Relaxed structures from a DFT study of these cases:
- (ethylcyclopentadienyl)(pyrrolyl)ruthenium adsorbed on a full inhibitor layer of bis(dimethylamino)dimethylsilane (bound by SiMe2(NMe2)2 → SiC6H17N2* + ½ H2; 1.9 per nm²) on bare Ru(0001)
- the reaction Ru(EtCp)(NC4H4) → C11H12NRu* + H* (by C-H scission; Ru(EtCp)(NC4H4) = (ethylcyclopentadienyl)(pyrrolyl)ruthenium) at a full inhibitor layer of bis(dimethylamino)dimethylsilane (bound by SiMe2(NMe2)2 → SiC6H17N2* + ½ H2; 1.9 per nm²) on bare Ru(0001)
- the reaction Ru(EtCp)(NC4H4) → Ru(EtCp)* + NC4H4* (Ru(EtCp)(NC4H4) = (ethylcyclopentadienyl)(pyrrolyl)ruthenium) at a full inhibitor layer of bis(dimethylamino)dimethylsilane (bound by SiMe2(NMe2)2 → SiC6H17N2* + ½ H2; 1.9 per nm²) on bare Ru(0001)
- the reaction [C6H17N2Si]* + Ru(EtCp)(NC4H4) → EtCp* + [C6H17N2Si]Ru(NC4H4)* (Ru(EtCp)(NC4H4) = (ethylcyclopentadienyl)(pyrrolyl)ruthenium) at a full inhibitor layer of bis(dimethylamino)dimethylsilane (bound by SiMe2(NMe2)2 → SiC6H17N2* + ½ H2; 1.9 per nm²) on bare Ru(0001)
- (ethylcyclopentadienyl)(pyrrolyl)ruthenium adsorbed on a full inhibitor layer of bis(dimethylamino)dimethylsilane (bound by SiMe2(NMe2)2 → SiC6H17N2* + ½ H2; 1.9 per nm²), less one molecule per cell, on bare Ru(0001)
- the reaction Ru(EtCp)(NC4H4) → Ru(EtCp)* + NC4H4* (Ru(EtCp)(NC4H4) = (ethylcyclopentadienyl)(pyrrolyl)ruthenium) at a full inhibitor layer of bis(dimethylamino)dimethylsilane (bound by SiMe2(NMe2)2 → SiC6H17N2* + ½ H2; 1.9 per nm²), less one molecule per cell, on bare Ru(0001)

They can include metastable forms and reference structures, such as a clean host or a free molecule. Learned potentials proposed many of the starting structures, and made any amorphous part.

A slab (C29H64N7Ru101Si3), relaxed in r2SCAN+rVV10 with the first 50 atoms held:
204
Lattice="13.485 0 0 -6.7425 11.6784 0 0 0 30" pbc="T T F"
Ru 0 1.557 6
Ru 2.697 1.557 6
Ru 5.394 1.557 6
Ru 8.091 1.557 6
Ru 10.788 1.557 6
Ru -1.349 3.893 6
Ru 1.348 3.893 6
Ru 4.045 3.893 6
Ru 6.742 3.893 6
Ru 9.439 3.893 6
Ru -2.697 6.229 6
Ru 0 6.229 6
Ru 2.697 6.229 6
Ru 5.394 6.229 6
Ru 8.091 6.229 6
Ru -4.046 8.564 6
Ru -1.349 8.564 6
Ru 1.348 8.564 6
Ru 4.045 8.564 6
Ru 6.742 8.564 6
Ru -5.394 10.9 6
Ru -2.697 10.9 6
Ru 0 10.9 6
Ru 2.697 10.9 6
Ru 5.394 10.9 6
Ru 1.348 0.779 8.126
Ru 4.045 0.779 8.126
Ru 6.742 0.779 8.126
Ru 9.439 0.779 8.126
Ru 12.136 0.779 8.126
Ru 0 3.114 8.126
Ru 2.697 3.114 8.126
Ru 5.394 3.114 8.126
Ru 8.091 3.114 8.126
Ru 10.788 3.114 8.126
Ru -1.349 5.45 8.126
Ru 1.348 5.45 8.126
Ru 4.045 5.45 8.126
Ru 6.742 5.45 8.126
Ru 9.439 5.45 8.126
Ru -2.697 7.786 8.126
Ru 0 7.786 8.126
Ru 2.697 7.786 8.126
Ru 5.394 7.786 8.126
Ru 8.091 7.786 8.126
Ru -4.046 10.121 8.126
Ru -1.349 10.121 8.126
Ru 1.348 10.121 8.126
Ru 4.045 10.121 8.126
Ru 6.742 10.121 8.126
Ru 5.401 1.549 10.248
Ru -0.006 1.569 10.245
Ru 8.099 1.562 10.24
Ru 10.793 1.561 10.236
Ru 1.346 3.898 10.247
Ru 4.067 3.891 10.249
Ru 2.705 6.226 10.218
Ru 1.364 8.562 10.237
Ru -5.387 10.906 10.231
Ru -2.699 10.9 10.239
Ru 5.405 10.916 10.221
Ru 2.694 1.56 10.254
Ru -1.355 3.885 10.273
Ru 6.742 3.899 10.263
Ru 9.444 3.879 10.265
Ru -2.696 6.228 10.256
Ru 0.006 6.23 10.262
Ru 5.397 6.235 10.262
Ru 8.083 6.224 10.279
Ru -4.05 8.563 10.251
Ru -1.363 8.572 10.252
Ru 4.039 8.559 10.261
Ru 6.741 8.556 10.251
Ru -0.014 10.89 10.268
Ru 2.698 10.897 10.262
Ru 4.08 0.756 12.269
Ru 6.785 0.752 12.268
Ru 9.455 0.81 12.293
Ru 12.101 0.823 12.29
Ru 5.44 3.036 12.343
Ru 0.027 3.131 12.306
Ru 2.702 3.131 12.278
Ru 8.107 3.085 12.286
Ru -1.339 5.43 12.305
Ru 3.996 5.411 12.31
Ru 9.438 5.438 12.301
Ru 1.34 5.489 12.283
Ru -2.729 7.78 12.315
Ru 0.006 7.804 12.304
Ru 5.385 7.79 12.34
Ru 8.08 7.767 12.282
Ru -4.045 10.144 12.35
Ru 1.391 10.146 12.329
Ru 6.716 10.123 12.272
Ru 4.061 10.275 12.313
Ru 1.358 0.809 12.362
Ru 10.795 3.153 12.437
Ru 6.715 5.461 12.387
Ru 2.651 7.733 12.393
Ru -1.297 10.087 12.369
H 0.236 8.271 14.126
C 10.838 4.484 14.164
H -1.721 5.171 14.213
H 9.978 5.225 14.232
H -3.155 8.571 14.205
Ru 3.478 8.904 14.246
C -0.314 9.296 14.154
C 3.498 4.822 14.32
N 6.913 10.287 14.326
C -6.418 11.671 14.348
H 2.83 3.937 14.435
C -5.283 9.761 14.359
H 0.54 9.945 14.435
C 1.695 0.359 14.496
H -0.075 3.84 14.54
C -4.292 10.78 14.491
H 12.959 0.62 14.611
H 4.733 0.8 14.646
N 5.526 2.751 14.582
H 7.659 2.793 14.64
H 4.892 6.969 14.621
H 6.548 7.614 14.646
H 8.316 8.719 14.637
H 6.925 1.193 14.742
H 3.53 2.111 14.692
N 6.43 5.504 14.673
H -2.362 7.022 14.673
H 2.956 5.645 14.802
C 4.505 1.8 15.05
C 5.897 6.824 15.035
H -3.341 10.668 14.991
H 2.012 1.222 15.058
C 6.815 2.241 15.06
Si 5.093 4.395 15.111
C -2.756 7.971 15.051
H 8.331 6.203 15.164
H 0.064 6.403 15.193
H 2.1 11.16 15.212
H 10.07 1.448 15.3
H 0.572 2.385 15.318
H 8.189 4.446 15.267
C 0.132 3.365 15.51
C 7.672 5.379 15.452
H 4.744 11.39 15.518
C 2.751 10.408 15.627
H -3.58 7.738 15.723
Si -1.283 8.877 15.706
C 4.158 10.535 15.797
H 0.905 3.981 15.997
Si 10.911 4.03 16.018
H 4.49 1.725 16.145
H 5.841 6.934 16.122
C 2.369 9.124 16.124
H 6.872 2.278 16.156
C 0.282 6.593 16.249
H 1.364 8.748 16.199
C 9.728 1.604 16.329
N -1.064 3.245 16.303
H 1.376 6.658 16.34
H 6.757 8.922 16.343
H 8.742 1.144 16.438
C 4.649 9.372 16.429
H 7.461 5.462 16.527
H 0.192 11.128 16.47
N 9.652 3.01 16.629
C 3.548 8.481 16.579
N -0.379 7.79 16.728
N -1.704 10.248 16.669
H -0.047 5.72 16.826
H -2.076 6.343 16.887
H 10.403 1.064 17.009
C 4.994 4.362 16.993
H 3.594 7.502 17.037
H 6.666 11.273 16.984
C -2.756 5.532 17.131
H 9.719 5.945 17.144
C 5.999 9.217 17.066
H -3.648 9.599 17.139
C -0.651 11.116 17.162
H 5.727 0.465 17.268
H 4.108 3.799 17.298
H 4.878 5.369 17.4
H 5.863 3.911 17.481
C -2.888 10.29 17.506
H -3.33 11.296 17.5
H -0.254 1.804 17.607
C -0.779 2.767 17.642
C 6.47 10.507 17.736
H 5.935 8.416 17.811
H 7.996 2.731 17.88
C 8.978 3.222 17.894
H 8.819 4.277 18.103
H -0.268 10.806 18.146
H 11.782 2.621 18.205
H -0.144 3.469 18.207
H -2.526 5.209 18.153
C -0.217 7.95 18.156
H 7.398 10.338 18.288
H 0.832 8.144 18.428
H 5.722 10.896 18.43
H -0.823 8.774 18.528
H -2.669 10.033 18.555
H 9.529 2.787 18.745
H -0.532 7.038 18.683

A slab (C29H64N7Ru101Si3), relaxed in r2SCAN+rVV10 with the first 50 atoms held:
204
Lattice="13.485 0 0 -6.7425 11.6784 0 0 0 30" pbc="T T F"
Ru 0 1.557 6
Ru 2.697 1.557 6
Ru 5.394 1.557 6
Ru 8.091 1.557 6
Ru 10.788 1.557 6
Ru -1.349 3.893 6
Ru 1.348 3.893 6
Ru 4.045 3.893 6
Ru 6.742 3.893 6
Ru 9.439 3.893 6
Ru -2.697 6.229 6
Ru 0 6.229 6
Ru 2.697 6.229 6
Ru 5.394 6.229 6
Ru 8.091 6.229 6
Ru -4.046 8.564 6
Ru -1.349 8.564 6
Ru 1.348 8.564 6
Ru 4.045 8.564 6
Ru 6.742 8.564 6
Ru -5.394 10.9 6
Ru -2.697 10.9 6
Ru 0 10.9 6
Ru 2.697 10.9 6
Ru 5.394 10.9 6
Ru 1.348 0.779 8.126
Ru 4.045 0.779 8.126
Ru 6.742 0.779 8.126
Ru 9.439 0.779 8.126
Ru 12.136 0.779 8.126
Ru 0 3.114 8.126
Ru 2.697 3.114 8.126
Ru 5.394 3.114 8.126
Ru 8.091 3.114 8.126
Ru 10.788 3.114 8.126
Ru -1.349 5.45 8.126
Ru 1.348 5.45 8.126
Ru 4.045 5.45 8.126
Ru 6.742 5.45 8.126
Ru 9.439 5.45 8.126
Ru -2.697 7.786 8.126
Ru 0 7.786 8.126
Ru 2.697 7.786 8.126
Ru 5.394 7.786 8.126
Ru 8.091 7.786 8.126
Ru -4.046 10.121 8.126
Ru -1.349 10.121 8.126
Ru 1.348 10.121 8.126
Ru 4.045 10.121 8.126
Ru 6.742 10.121 8.126
Ru 2.697 1.561 10.236
Ru 5.399 1.551 10.249
Ru 8.093 1.563 10.242
Ru -1.365 3.886 10.244
Ru 9.442 3.886 10.242
Ru -0.001 6.233 10.248
Ru 2.703 6.23 10.244
Ru 8.082 6.229 10.245
Ru -1.349 8.556 10.244
Ru 6.739 8.558 10.238
Ru -5.388 10.902 10.236
Ru -2.705 10.902 10.242
Ru 5.396 10.908 10.233
Ru -0.005 1.568 10.251
Ru 10.785 1.566 10.256
Ru 1.349 3.895 10.251
Ru 4.06 3.892 10.258
Ru 6.736 3.894 10.254
Ru -2.691 6.227 10.27
Ru 5.383 6.228 10.265
Ru 1.35 8.55 10.252
Ru -4.043 8.569 10.256
Ru 4.04 8.555 10.264
Ru -0.001 10.905 10.253
Ru 2.696 10.898 10.257
Ru 1.358 0.811 12.334
Ru 4.061 0.765 12.256
Ru 6.775 0.776 12.277
Ru 9.445 0.797 12.302
Ru 12.107 0.783 12.286
Ru 2.673 3.122 12.265
Ru 8.135 3.085 12.271
Ru -0.008 3.151 12.324
Ru -1.35 5.432 12.321
Ru 1.354 5.489 12.286
Ru 6.752 5.455 12.348
Ru 9.429 5.466 12.265
Ru -2.727 7.763 12.323
Ru 8.086 7.754 12.262
Ru -1.322 10.13 12.29
Ru 1.361 10.136 12.303
Ru 6.731 10.109 12.284
Ru 4.049 10.264 12.337
Ru 5.414 3.052 12.353
Ru 10.804 3.127 12.418
Ru 4.014 5.419 12.353
Ru 2.633 7.727 12.421
Ru -0.009 7.846 12.376
Ru 5.447 7.769 12.353
Ru -4.063 10.146 12.377
C -0.206 9.199 14.105
H -0.956 10.099 14.13
H -0.507 3.31 14.236
C -1.556 3.774 14.168
H -1.337 4.902 14.237
Ru 3.84 8.757 14.178
C 0.33 0.008 14.336
H -2.991 8.519 14.289
N 7.02 10.299 14.336
H 0.747 9.696 14.4
C -5.135 9.871 14.407
C 1.664 0.481 14.491
H 8.309 3.743 14.536
C 3.882 5.299 14.497
H -2.389 6.83 14.53
C -4.236 10.96 14.533
H 12.924 0.587 14.58
H 4.08 1.194 14.595
H 3.264 2.775 14.64
N 5.383 2.82 14.62
N 6.869 5.334 14.581
H 8.966 5.365 14.689
H -4.942 8.865 14.743
H 6.263 0.918 14.79
H 2.978 4.782 14.838
H 3.787 6.333 14.838
H 0.92 6.557 14.783
H 7.75 7.208 14.768
H 7.41 2.25 14.875
H 1.895 1.407 14.981
C 4.113 2.204 15.02
C 8.132 4.714 14.999
H 5.99 7.234 14.973
C -2.608 7.782 15.034
H -3.271 10.897 15.022
H 10.325 1.132 15.062
C 6.419 1.938 15.175
Si 5.376 4.523 15.158
C 6.899 6.67 15.196
H 2.342 10.836 15.341
H 0.919 3.295 15.654
H -3.414 7.594 15.744
Si -1.01 8.494 15.655
C 3.038 10.106 15.718
H 4.975 11.205 15.735
H 8.726 1.13 15.805
C 0.766 6.328 15.844
H 0.266 5.357 15.914
C 4.428 10.303 15.933
C 9.783 1.348 15.989
Si 11.441 3.528 16.006
H 4.033 2.11 16.115
H 8.171 4.606 16.087
H 1.734 8.358 16.145
C 2.723 8.777 16.117
H 6.352 1.901 16.271
H 1.753 6.223 16.309
H 7.048 6.585 16.278
H 7.077 8.787 16.322
N 9.964 2.716 16.39
N 0.005 7.376 16.492
C 4.973 9.134 16.5
H -1.576 5.924 16.632
C 3.927 8.177 16.571
H 0.514 10.63 16.638
N -0.753 2.582 16.734
C 0.65 2.951 16.656
N -1.407 9.782 16.747
H 10.114 0.655 16.771
H 10.204 5.55 16.76
H 1.272 2.08 16.895
C -2.279 5.147 16.913
C 5.463 4.486 17.042
H 4.019 7.177 16.968
C 6.341 9.014 17.091
H -3.413 9.253 17.098
H 6.897 11.107 17.076
C -0.357 10.618 17.295
H 8.151 2.728 17.431
H 0.921 3.748 17.369
H 4.589 3.959 17.436
H -0.711 11.65 17.408
H 6.353 4.001 17.451
H 5.427 5.497 17.453
C -2.616 9.847 17.543
C 9.208 2.962 17.603
H -2.977 10.883 17.607
H 6.345 8.177 17.797
C 6.79 10.292 17.796
H 9.276 3.996 17.932
C 0.115 7.33 17.937
H -2.16 4.966 17.986
H 11.485 1.574 18.108
C -1.039 2.085 18.075
H -0.114 6.327 18.317
H 1.135 7.585 18.26
H -5.727 10.146 18.282
H -0.019 10.278 18.287
H -0.272 1.363 18.369
H 9.536 2.321 18.437
H -0.579 8.03 18.401
H -2.46 9.494 18.575
H 6.067 10.602 18.553
H -1.043 2.883 18.838

A slab (C18H51N6Ru100Si3), relaxed in r2SCAN+rVV10 with the first 50 atoms held:
178
Lattice="13.485 0 0 -6.7425 11.6784 0 0 0 25" pbc="T T F"
Ru 0 1.557 6
Ru 2.697 1.557 6
Ru 5.394 1.557 6
Ru 8.091 1.557 6
Ru 10.788 1.557 6
Ru -1.349 3.893 6
Ru 1.348 3.893 6
Ru 4.045 3.893 6
Ru 6.742 3.893 6
Ru 9.439 3.893 6
Ru -2.697 6.229 6
Ru 0 6.229 6
Ru 2.697 6.229 6
Ru 5.394 6.229 6
Ru 8.091 6.229 6
Ru -4.046 8.564 6
Ru -1.349 8.564 6
Ru 1.348 8.564 6
Ru 4.045 8.564 6
Ru 6.742 8.564 6
Ru -5.394 10.9 6
Ru -2.697 10.9 6
Ru 0 10.9 6
Ru 2.697 10.9 6
Ru 5.394 10.9 6
Ru 1.348 0.779 8.126
Ru 4.045 0.779 8.126
Ru 6.742 0.779 8.126
Ru 9.439 0.779 8.126
Ru 12.136 0.779 8.126
Ru 0 3.114 8.126
Ru 2.697 3.114 8.126
Ru 5.394 3.114 8.126
Ru 8.091 3.114 8.126
Ru 10.788 3.114 8.126
Ru -1.349 5.45 8.126
Ru 1.348 5.45 8.126
Ru 4.045 5.45 8.126
Ru 6.742 5.45 8.126
Ru 9.439 5.45 8.126
Ru -2.697 7.786 8.126
Ru 0 7.786 8.126
Ru 2.697 7.786 8.126
Ru 5.394 7.786 8.126
Ru 8.091 7.786 8.126
Ru -4.046 10.121 8.126
Ru -1.349 10.121 8.126
Ru 1.348 10.121 8.126
Ru 4.045 10.121 8.126
Ru 6.742 10.121 8.126
Ru 5.394 1.567 10.245
Ru 8.087 1.556 10.241
Ru -1.336 8.56 10.216
Ru 1.341 8.555 10.247
Ru -5.395 10.902 10.243
Ru -0.005 10.901 10.249
Ru 2.698 10.9 10.241
Ru 5.393 10.903 10.245
Ru -0.011 1.557 10.268
Ru 2.695 1.557 10.251
Ru 10.801 1.56 10.253
Ru -1.345 3.88 10.255
Ru 1.343 3.888 10.254
Ru 4.056 3.892 10.264
Ru 6.727 3.906 10.275
Ru 9.445 3.892 10.26
Ru -2.699 6.228 10.263
Ru -0.002 6.236 10.255
Ru 2.7 6.223 10.252
Ru 5.397 6.219 10.252
Ru 8.086 6.225 10.254
Ru -4.042 8.56 10.251
Ru 4.041 8.566 10.256
Ru 6.746 8.567 10.25
Ru -2.691 10.907 10.252
Ru 6.756 0.743 12.277
Ru 1.39 0.756 12.283
Ru 4.032 0.767 12.293
Ru 9.398 0.757 12.267
Ru 2.694 3.085 12.275
Ru 8.099 3.114 12.269
Ru -1.36 5.447 12.285
Ru 1.337 5.488 12.276
Ru 4.006 5.453 12.348
Ru 9.441 5.473 12.288
Ru -2.691 7.783 12.337
Ru 2.664 7.803 12.292
Ru 5.382 7.822 12.277
Ru 8.131 7.822 12.279
Ru -4.084 10.147 12.291
Ru -1.343 10.126 12.326
Ru 1.378 10.142 12.287
Ru 4.02 10.085 12.279
Ru 6.765 10.102 12.284
Ru 12.125 0.725 12.378
Ru 0.02 3.112 12.38
Ru 5.399 3.091 12.383
Ru 10.752 3.122 12.361
Ru 6.764 5.507 12.388
Ru -0.009 7.791 12.389
C -1.227 8.548 14.015
H -1.401 9.701 14.146
H -2.283 8.144 14.226
H 7.746 3.235 14.423
H 5.327 7.516 14.433
C 10.543 3.115 14.513
C 3.792 5.437 14.494
H 9.873 0.484 14.718
N 12.013 0.555 14.655
H 7.137 1.589 14.698
N 5.655 3.085 14.654
N -0.012 3.159 14.655
H -1.047 5.023 14.684
H 0.714 5.14 14.739
N 6.673 5.853 14.678
H 7.054 7.931 14.667
H 3.939 10.591 14.714
H 2.05 3.277 14.841
H 2.934 4.855 14.836
H 6.168 10.348 14.85
H 4.825 1.162 14.856
H 1.446 1.639 14.944
H 9.643 2.594 14.851
H 10.481 4.139 14.892
H 3.625 6.45 14.872
H -6.167 11.671 14.872
C 7.012 2.637 14.983
H 8.654 6.447 14.961
C 6.254 7.244 14.967
H 1.969 8.74 15.033
C -0.145 4.564 15.1
C 3.998 11.618 15.102
Si 12.004 2.275 15.183
H 3.705 2.478 15.207
C 1.24 2.665 15.241
H 8.405 4.73 15.243
Si 5.332 4.772 15.186
C 6.332 11.37 15.216
C 4.731 2.146 15.327
H -2.728 6.576 15.297
C 7.965 5.71 15.382
H 1.662 7.051 15.385
H 0.087 11.433 15.357
C 1.452 8.066 15.723
Si -0.387 8.359 15.711
H -2.429 10.768 15.921
H 6.058 7.391 16.041
H 7.238 2.743 16.056
H -0.177 4.642 16.194
H 3.946 11.574 16.2
H 1.237 2.755 16.337
C 0.272 10.966 16.337
H 6.297 11.358 16.314
H 4.97 2.057 16.395
C -2.492 6.575 16.363
H 1.314 10.643 16.353
H 7.847 5.905 16.457
N -1.173 7.103 16.604
N -0.613 9.847 16.593
H -2.552 5.533 16.709
H 1.872 8.198 16.725
C -1.987 10.272 16.802
H -3.283 7.133 16.893
H -2.612 9.409 17.044
H 6.885 0.057 17.111
C 12.065 2.237 17.069
C 5.356 4.729 17.071
H 4.451 4.241 17.439
H -0.561 1.71 17.49
H 11.163 1.761 17.461
H -1.41 3.255 17.466
H 6.214 4.212 17.509
H 5.347 5.747 17.471
H -2.042 10.974 17.643
C -0.762 6.912 17.982
H 0.239 7.308 18.149
H -0.753 5.842 18.236
H -1.44 7.413 18.689

A slab (C29H64N7Ru101Si3), relaxed in r2SCAN+rVV10 with the first 50 atoms held:
204
Lattice="13.485 0 0 -6.7425 11.6784 0 0 0 30" pbc="T T F"
Ru 0 1.557 6
Ru 2.697 1.557 6
Ru 5.394 1.557 6
Ru 8.091 1.557 6
Ru 10.788 1.557 6
Ru -1.349 3.893 6
Ru 1.348 3.893 6
Ru 4.045 3.893 6
Ru 6.742 3.893 6
Ru 9.439 3.893 6
Ru -2.697 6.229 6
Ru 0 6.229 6
Ru 2.697 6.229 6
Ru 5.394 6.229 6
Ru 8.091 6.229 6
Ru -4.046 8.564 6
Ru -1.349 8.564 6
Ru 1.348 8.564 6
Ru 4.045 8.564 6
Ru 6.742 8.564 6
Ru -5.394 10.9 6
Ru -2.697 10.9 6
Ru 0 10.9 6
Ru 2.697 10.9 6
Ru 5.394 10.9 6
Ru 1.348 0.779 8.126
Ru 4.045 0.779 8.126
Ru 6.742 0.779 8.126
Ru 9.439 0.779 8.126
Ru 12.136 0.779 8.126
Ru 0 3.114 8.126
Ru 2.697 3.114 8.126
Ru 5.394 3.114 8.126
Ru 8.091 3.114 8.126
Ru 10.788 3.114 8.126
Ru -1.349 5.45 8.126
Ru 1.348 5.45 8.126
Ru 4.045 5.45 8.126
Ru 6.742 5.45 8.126
Ru 9.439 5.45 8.126
Ru -2.697 7.786 8.126
Ru 0 7.786 8.126
Ru 2.697 7.786 8.126
Ru 5.394 7.786 8.126
Ru 8.091 7.786 8.126
Ru -4.046 10.121 8.126
Ru -1.349 10.121 8.126
Ru 1.348 10.121 8.126
Ru 4.045 10.121 8.126
Ru 6.742 10.121 8.126
Ru 5.395 1.562 10.247
Ru 8.081 1.556 10.237
Ru 10.797 1.561 10.249
Ru 2.698 6.226 10.246
Ru 5.391 6.216 10.248
Ru -4.033 8.56 10.24
Ru -1.334 8.557 10.211
Ru 1.342 8.556 10.243
Ru 6.738 8.57 10.25
Ru -5.398 10.908 10.236
Ru -2.691 10.906 10.246
Ru 0.002 10.903 10.24
Ru 2.704 10.892 10.241
Ru -0.01 1.559 10.281
Ru 2.688 1.56 10.252
Ru -1.343 3.874 10.257
Ru 1.342 3.886 10.253
Ru 4.057 3.896 10.261
Ru 6.728 3.905 10.267
Ru 9.445 3.889 10.251
Ru -2.7 6.229 10.256
Ru 0 6.239 10.253
Ru 8.084 6.222 10.263
Ru 4.037 8.57 10.252
Ru 5.398 10.907 10.27
Ru 8.133 7.764 12.25
Ru 6.739 0.739 12.27
Ru 4.077 0.78 12.277
Ru 9.4 0.759 12.268
Ru 2.696 3.09 12.275
Ru 8.091 3.118 12.259
Ru 10.74 3.166 12.336
Ru 3.992 5.436 12.332
Ru -1.344 5.456 12.267
Ru 1.337 5.488 12.269
Ru 9.431 5.466 12.288
Ru -2.676 7.774 12.33
Ru 2.665 7.806 12.289
Ru 5.364 7.804 12.283
Ru -4.069 10.126 12.317
Ru -1.331 10.12 12.314
Ru 1.375 10.134 12.279
Ru 4.03 10.084 12.281
Ru 6.762 10.073 12.341
Ru 1.436 0.742 12.424
Ru 12.029 0.761 12.417
Ru 5.404 3.085 12.366
Ru 0.009 3.18 12.428
Ru 6.74 5.488 12.371
Ru -0.015 7.809 12.385
H 0.058 1.458 13.215
C -1.221 8.606 14.041
N -5.441 10.06 14.058
C -4.828 11.323 14.099
H -2.263 8.17 14.232
H -1.434 9.751 14.16
H 9.469 1.189 14.321
H 7.741 3.333 14.421
H 4.946 7.293 14.366
H 6.601 7.971 14.39
C 10.472 3.563 14.451
C 3.658 5.23 14.46
N 5.675 3.076 14.645
N 11.557 0.854 14.688
H 7.208 1.645 14.656
N -0.117 3.311 14.749
H 2.902 4.477 14.695
H 10.569 4.621 14.713
H -0.92 5.29 14.658
N 6.506 5.868 14.686
H 3.201 11.174 14.694
H 5.024 1.105 14.841
H 0.831 5.185 14.838
C 5.941 7.226 14.843
C 10.132 0.545 14.932
H 1.94 2.952 14.915
H 9.518 3.227 14.855
H 3.302 6.16 14.912
H 8.548 6.329 14.864
C 7.044 2.682 14.968
H 1.565 7.106 15.024
H 5.347 10.523 14.972
H 3.755 2.32 15.051
C -0.115 4.731 15.145
Si 11.797 2.578 15.193
Si 5.237 4.723 15.185
H 8.352 8.242 15.205
H 2.006 8.786 15.184
C -4.987 9.306 15.187
H 0.846 10.944 15.211
C 4.794 2.086 15.274
C -4.046 11.338 15.342
H 13.354 0.018 15.413
H 0.963 1.598 15.409
C 1.023 2.681 15.437
C 7.77 5.824 15.447
H -2.911 6.94 15.504
C 5.531 11.488 15.45
H 3.345 0.458 15.642
H 8.108 4.808 15.618
C 1.426 7.985 15.654
Si -0.38 8.442 15.732
C -3.907 9.996 15.8
H 5.812 7.506 15.9
H 9.849 0.721 15.982
H 7.263 2.765 16.046
H -0.213 4.843 16.233
C 0.566 10.976 16.271
H 4.943 2.042 16.364
H 7.655 6.319 16.421
H -3.107 9.582 16.394
H 6.912 0.299 16.473
H 1.083 3.015 16.481
C -2.566 6.786 16.527
H 5.18 11.465 16.485
H 1.847 7.792 16.646
N -0.432 9.974 16.571
H -2.599 5.704 16.724
N -1.231 7.296 16.716
Ru -5.604 10.6 16.837
H 1.481 10.855 16.878
C 11.804 2.527 17.078
C 5.256 4.704 17.071
H -3.295 7.259 17.208
H 5.178 5.729 17.447
H -0.812 1.998 17.472
H 10.907 2.042 17.473
H -1.665 3.542 17.483
H 4.391 4.16 17.458
H 6.154 4.263 17.513
C -1.018 10.172 17.872
H -1.543 11.139 17.921
C -0.703 6.936 18.016
H -0.588 5.845 18.114
H -1.739 9.385 18.093
H 0.272 7.392 18.186
H 5.725 9.203 18.323
C 6.612 9.806 18.446
H 8.278 8.3 18.464
C 7.958 9.331 18.522
H 12.539 0.204 18.62
H 2.673 1.542 18.608
C 6.655 11.227 18.631
H -0.265 10.173 18.679
C -4.674 10.478 18.723
H 1.014 2.091 18.768
H -1.37 7.26 18.829
H -3.601 10.457 18.84
C -5.492 11.656 18.81
C 1.733 1.353 19.136
C 1.94 1.546 20.641
H 2.297 2.553 20.861
H 2.673 0.834 21.025
H 1.007 1.386 21.183
